Relaxed structures: Pnma CoB(001) on Fm-3m TiN(100)

3 cells of CoB(001) on 5 of TiN(100), with [010] along [011]; the film is strained by −1.6% and −2.3% in the plane and +1.7% along its normal. The learned potential PET-MAD placed the film on the substrate, for up to three pairs of terminations. DFT then relaxed up to 6 Å on each side of the interface, with the rest of the substrate held and the rest of the film rigid, and the same atoms of each slab alone.

The interface (36 B, 36 Co, 30 N and 30 Ti atoms), relaxed in r2SCAN+rVV10:
132
Lattice="2.9929 0 0 0 14.9645 0 0 0 38.4" pbc="T T F"
N 0.001 0 7.544
N 0.001 2.993 7.544
N 0.001 5.985 7.544
N 0.001 8.978 7.544
N 0.001 11.971 7.544
Ti 1.496 1.494 7.726
Ti 1.496 4.487 7.726
Ti 1.496 7.48 7.726
Ti 1.496 10.473 7.726
Ti 1.496 13.466 7.726
N 1.496 1.495 9.707
Ti 2.991 2.991 9.727
N 1.496 4.488 9.707
Ti 2.991 5.984 9.727
N 1.496 7.48 9.707
Ti 2.991 8.977 9.727
N 1.496 10.473 9.707
Ti 2.991 11.969 9.727
N 1.496 13.466 9.707
Ti 2.991 14.962 9.727
N 2.992 -0.001 11.837
Ti 1.494 1.496 11.807
N 2.992 2.992 11.837
Ti 1.494 4.489 11.807
N 2.992 5.984 11.837
Ti 1.494 7.482 11.807
N 2.992 8.977 11.837
Ti 1.494 10.475 11.807
N 2.992 11.97 11.837
Ti 1.494 13.468 11.807
Ti 2.991 -0.001 13.928
N 1.495 1.503 13.928
Ti 2.991 2.994 13.908
N 1.495 4.492 13.9
Ti 2.991 5.998 13.937
N 1.495 7.491 13.948
Ti 2.991 11.97 13.937
N 1.495 13.462 13.901
Ti 2.991 8.976 13.985
N 1.495 10.474 13.958
N 2.991 0.017 16.038
Ti 1.495 1.53 16.033
Ti 1.495 4.449 16.013
N 2.991 5.984 16.041
Ti 1.495 13.473 15.999
N 2.991 2.98 16.055
Ti 1.495 7.491 16.068
N 2.991 8.976 16.143
Ti 1.495 10.476 16.107
N 2.991 11.977 16.087
N 1.495 4.404 17.986
N 1.495 13.528 18.018
Ti 2.991 0.014 18.116
Ti 2.991 5.926 18.125
N 1.495 1.53 18.16
N 1.495 10.546 18.2
Ti 2.991 12.09 18.236
N 1.495 7.414 18.29
Ti 2.991 8.923 18.262
Ti 2.991 3.039 18.351
Co 1.495 1.241 20.084
Co 1.495 11.15 20.122
B 2.991 5.063 20.239
Co 1.495 6.464 20.152
B 2.991 9.879 20.401
B 2.991 14.879 20.366
Co 2.991 3.221 21.062
B 1.495 4.63 21.082
Co 2.991 13.038 21.095
B 1.495 14.462 21.142
Co 2.991 8.142 21.241
B 1.495 9.476 21.207
B 1.495 2.15 22.07
B 1.495 12.083 22.116
Co 2.991 0.714 22.153
Co 2.991 5.692 22.155
B 1.495 7.104 22.181
Co 2.991 10.668 22.182
B 2.991 2.507 23.076
Co 1.495 3.918 23.121
B 2.991 12.453 23.123
Co 1.495 13.884 23.131
B 2.991 7.45 23.167
Co 1.495 8.896 23.189
Co 1.495 1.425 24.074
B 2.992 4.953 24.12
Co 1.495 6.393 24.122
B 2.992 9.954 24.138
Co 1.495 11.405 24.106
B 2.992 14.942 24.116
Co 2.991 3.185 25.121
B 1.495 4.612 25.109
Co 2.991 8.173 25.121
B 1.495 9.6 25.109
Co 2.991 13.161 25.121
B 1.495 14.588 25.109
Co 2.991 0.692 26.074
B 1.496 2.119 26.086
Co 2.991 5.68 26.074
B 1.496 7.107 26.086
Co 2.991 10.668 26.074
B 1.496 12.095 26.086
B 2.991 2.466 27.073
Co 1.495 3.891 27.055
B 2.991 7.454 27.073
Co 1.495 8.879 27.055
B 2.991 12.442 27.073
Co 1.495 13.867 27.055
B 2.99 0.001 28.038
Co 1.494 1.402 28.03
B 2.99 4.989 28.038
Co 1.494 6.39 28.03
B 2.99 9.977 28.038
Co 1.494 11.378 28.03
Co 2.991 3.227 28.998
B 1.494 4.6 29.017
Co 2.991 8.216 28.998
B 1.494 9.588 29.017
Co 2.991 13.204 28.998
B 1.494 14.576 29.017
Co 2.989 0.72 29.98
Co 2.989 5.708 29.98
Co 2.989 10.696 29.98
B 1.493 1.972 30.29
B 1.493 6.96 30.29
B 1.493 11.948 30.29
B 2.99 2.547 30.91
Co 1.496 3.821 30.882
B 2.99 7.535 30.91
Co 1.496 8.809 30.882
B 2.99 12.523 30.91
Co 1.496 13.797 30.882

The strained slab of Pnma CoB(001) alone (36 B and 36 Co atoms), relaxed in r2SCAN+rVV10:
72
Lattice="2.9929 0 0 0 14.9645 0 0 0 24" pbc="T T F"
B 2.992 0.024 6.649
B 2.992 5.013 6.649
B 2.992 10.001 6.649
Co 1.495 1.326 6.715
Co 1.495 6.314 6.715
Co 1.495 11.302 6.715
B 1.496 4.427 7.229
B 1.496 9.415 7.229
B 1.496 14.403 7.229
Co 2.992 3.185 7.559
Co 2.992 8.173 7.559
Co 2.992 13.162 7.559
Co 2.992 0.793 8.566
B 1.495 2.145 8.578
Co 2.992 5.781 8.566
B 1.495 7.134 8.578
Co 2.992 10.769 8.566
B 1.495 12.122 8.578
Co 1.495 3.963 9.54
Co 1.495 8.952 9.54
Co 1.495 13.94 9.54
B 2.992 2.561 9.553
B 2.992 7.549 9.553
B 2.992 12.537 9.553
B 2.992 0.018 10.524
Co 1.495 1.453 10.52
B 2.992 5.006 10.524
Co 1.495 6.441 10.52
B 2.992 9.994 10.524
Co 1.495 11.429 10.52
Co 2.992 3.225 11.525
B 1.496 4.652 11.513
Co 2.992 8.213 11.525
B 1.496 9.641 11.513
Co 2.992 13.202 11.525
B 1.496 14.629 11.513
Co 2.991 0.732 12.478
B 1.496 2.159 12.49
Co 2.991 5.72 12.478
B 1.496 7.147 12.49
Co 2.991 10.709 12.478
B 1.496 12.136 12.49
B 2.992 2.506 13.477
Co 1.495 3.931 13.459
B 2.992 7.494 13.477
Co 1.495 8.919 13.459
B 2.992 12.482 13.477
Co 1.495 13.907 13.459
B 2.991 0.041 14.442
Co 1.494 1.442 14.434
B 2.991 5.029 14.442
Co 1.494 6.43 14.434
B 2.991 10.017 14.442
Co 1.494 11.418 14.434
Co 2.992 3.268 15.402
B 1.495 4.64 15.421
Co 2.992 8.256 15.402
B 1.495 9.628 15.421
Co 2.992 13.244 15.402
B 1.495 14.617 15.421
Co 2.989 0.76 16.384
Co 2.989 5.748 16.384
Co 2.989 10.736 16.384
B 1.493 2.012 16.694
B 1.493 7 16.694
B 1.493 11.988 16.694
B 2.991 2.587 17.314
Co 1.497 3.861 17.286
B 2.991 7.575 17.314
Co 1.497 8.849 17.286
B 2.991 12.563 17.314
Co 1.497 13.837 17.286

The interface (36 B, 36 Co, 30 N and 30 Ti atoms), relaxed in r2SCAN+rVV10:
132
Lattice="2.9929 0 0 0 14.9645 0 0 0 38.4" pbc="T T F"
N 0.001 0 7.574
N 0.001 2.993 7.574
N 0.001 5.985 7.574
N 0.001 8.978 7.574
N 0.001 11.971 7.574
Ti 1.496 1.494 7.757
Ti 1.496 4.487 7.757
Ti 1.496 7.48 7.757
Ti 1.496 10.473 7.757
Ti 1.496 13.466 7.757
N 1.496 1.495 9.738
N 1.496 4.488 9.738
N 1.496 7.48 9.738
N 1.496 10.473 9.738
N 1.496 13.466 9.738
Ti 2.991 2.991 9.758
Ti 2.991 5.984 9.758
Ti 2.991 8.977 9.758
Ti 2.991 11.969 9.758
Ti 2.991 14.962 9.758
Ti 1.494 1.496 11.838
Ti 1.494 4.489 11.838
Ti 1.494 7.482 11.838
Ti 1.494 10.475 11.838
Ti 1.494 13.468 11.838
N 2.992 -0.001 11.867
N 2.992 2.992 11.867
N 2.992 5.984 11.867
N 2.992 8.977 11.867
N 2.992 11.97 11.867
N 1.494 4.488 13.919
Ti 2.991 5.979 13.93
N 1.494 10.48 13.926
N 1.494 1.485 13.98
Ti 2.991 2.982 13.974
N 1.494 7.472 13.956
Ti 2.991 8.98 13.971
Ti 2.991 11.971 13.978
N 1.494 13.468 13.991
Ti 2.991 14.962 14.011
Ti 1.494 4.54 16.035
Ti 1.494 10.446 16.02
Ti 1.494 1.48 16.096
N 2.991 3.001 16.058
N 2.991 5.998 16.068
Ti 1.494 7.431 16.063
N 2.991 8.953 16.071
N 2.991 11.963 16.122
Ti 1.494 13.481 16.139
N 2.991 0.003 16.211
N 1.494 4.576 17.984
Ti 2.991 3.072 18.103
Ti 2.991 8.955 18.114
N 1.494 10.418 18.053
N 1.494 7.438 18.201
Ti 2.99 11.848 18.217
N 1.494 13.4 18.215
Ti 2.991 0.035 18.348
N 1.494 1.593 18.323
Ti 2.991 5.901 18.533
Co 1.494 7.676 20.121
Co 1.494 12.868 20.137
Co 1.494 2.501 20.189
B 2.99 3.963 20.267
B 2.99 9.062 20.438
B 2.99 14.187 20.528
Co 1.494 5.094 21.041
B 2.99 11.606 21.032
B 2.99 6.537 21.094
Co 1.494 10.108 21.127
Co 1.494 0.155 21.242
B 2.99 1.545 21.227
B 1.494 6.853 22.099
B 1.494 11.88 22.069
B 1.494 1.92 22.192
Co 2.99 3.382 22.177
Co 2.99 8.32 22.2
Co 2.99 13.316 22.226
B 1.494 4.437 23.129
Co 2.99 5.873 23.09
B 1.494 9.42 23.14
Co 2.99 10.866 23.083
Co 2.99 0.88 23.176
B 1.494 14.391 23.195
Co 1.494 2.653 24.145
B 2.99 4.106 24.133
Co 1.494 7.619 24.139
B 2.99 9.085 24.135
Co 1.494 12.594 24.147
B 2.99 14.046 24.165
Co 1.493 0.166 25.1
B 2.991 1.593 25.111
Co 1.493 5.155 25.1
B 2.991 6.582 25.111
Co 1.493 10.143 25.1
B 2.991 11.57 25.111
B 1.493 1.932 26.11
Co 2.99 3.36 26.118
B 1.493 6.92 26.11
Co 2.99 8.348 26.118
B 1.493 11.909 26.11
Co 2.99 13.336 26.118
Co 2.99 0.873 27.065
B 1.493 4.425 27.076
Co 2.99 5.861 27.065
B 1.493 9.413 27.076
Co 2.99 10.849 27.065
B 1.493 14.401 27.076
Co 1.492 2.647 28.066
B 2.99 4.072 28.059
Co 1.492 7.635 28.066
B 2.99 9.06 28.059
Co 1.492 12.623 28.066
B 2.99 14.049 28.059
Co 1.493 0.17 28.979
Co 1.493 5.158 28.979
Co 1.493 10.146 28.979
B 2.99 1.622 29.064
B 2.99 6.61 29.064
B 2.99 11.598 29.064
B 1.493 1.966 30.084
Co 2.989 3.388 30.094
B 1.493 6.955 30.084
Co 2.989 8.377 30.094
B 1.493 11.943 30.084
Co 2.989 13.365 30.094
Co 2.989 0.761 30.872
B 1.492 4.407 30.871
Co 2.989 5.749 30.872
B 1.492 9.396 30.871
Co 2.989 10.737 30.872
B 1.492 14.384 30.871

The strained slab of Pnma CoB(001) alone (36 B and 36 Co atoms), relaxed in r2SCAN+rVV10:
72
Lattice="2.9929 0 0 0 14.9645 0 0 0 24" pbc="T T F"
Co 1.493 2.74 6.705
Co 1.493 7.728 6.704
Co 1.493 12.716 6.705
B 2.989 4.109 6.759
B 2.989 9.097 6.759
B 2.989 14.085 6.759
Co 1.493 0.106 7.533
B 2.989 1.53 7.486
Co 1.493 5.094 7.533
B 2.989 6.518 7.486
Co 1.493 10.082 7.533
B 2.989 11.506 7.486
B 1.493 1.891 8.524
B 1.493 6.879 8.524
B 1.493 11.867 8.524
Co 2.989 3.336 8.617
Co 2.989 8.324 8.617
Co 2.989 13.313 8.617
Co 2.989 0.878 9.507
B 1.493 4.419 9.546
Co 2.989 5.866 9.507
B 1.493 9.407 9.547
Co 2.989 10.854 9.507
B 1.493 14.395 9.547
Co 1.493 2.628 10.549
B 2.989 4.077 10.529
Co 1.493 7.616 10.549
B 2.989 9.065 10.529
Co 1.493 12.604 10.549
B 2.989 14.053 10.529
Co 1.492 0.148 11.492
B 2.99 1.575 11.504
Co 1.492 5.136 11.492
B 2.99 6.563 11.504
Co 1.492 10.124 11.492
B 2.99 11.551 11.504
B 1.492 1.914 12.502
Co 2.989 3.341 12.51
B 1.492 6.902 12.502
Co 2.989 8.33 12.51
B 1.492 11.89 12.502
Co 2.989 13.318 12.51
Co 2.989 0.854 13.457
B 1.492 4.406 13.468
Co 2.989 5.843 13.457
B 1.492 9.394 13.468
Co 2.989 10.831 13.457
B 1.492 14.383 13.468
Co 1.492 2.628 14.458
B 2.989 4.054 14.452
Co 1.492 7.616 14.458
B 2.989 9.042 14.452
Co 1.492 12.604 14.458
B 2.989 14.03 14.452
Co 1.492 0.151 15.372
Co 1.492 5.139 15.372
Co 1.492 10.127 15.372
B 2.989 1.603 15.456
B 2.989 6.591 15.456
B 2.989 11.579 15.456
B 1.492 1.948 16.476
Co 2.988 3.37 16.486
B 1.492 6.936 16.476
Co 2.988 8.358 16.486
B 1.492 11.924 16.476
Co 2.988 13.346 16.486
Co 2.988 0.742 17.264
B 1.492 4.389 17.264
Co 2.988 5.73 17.264
B 1.492 9.377 17.264
Co 2.988 10.718 17.264
B 1.492 14.365 17.264
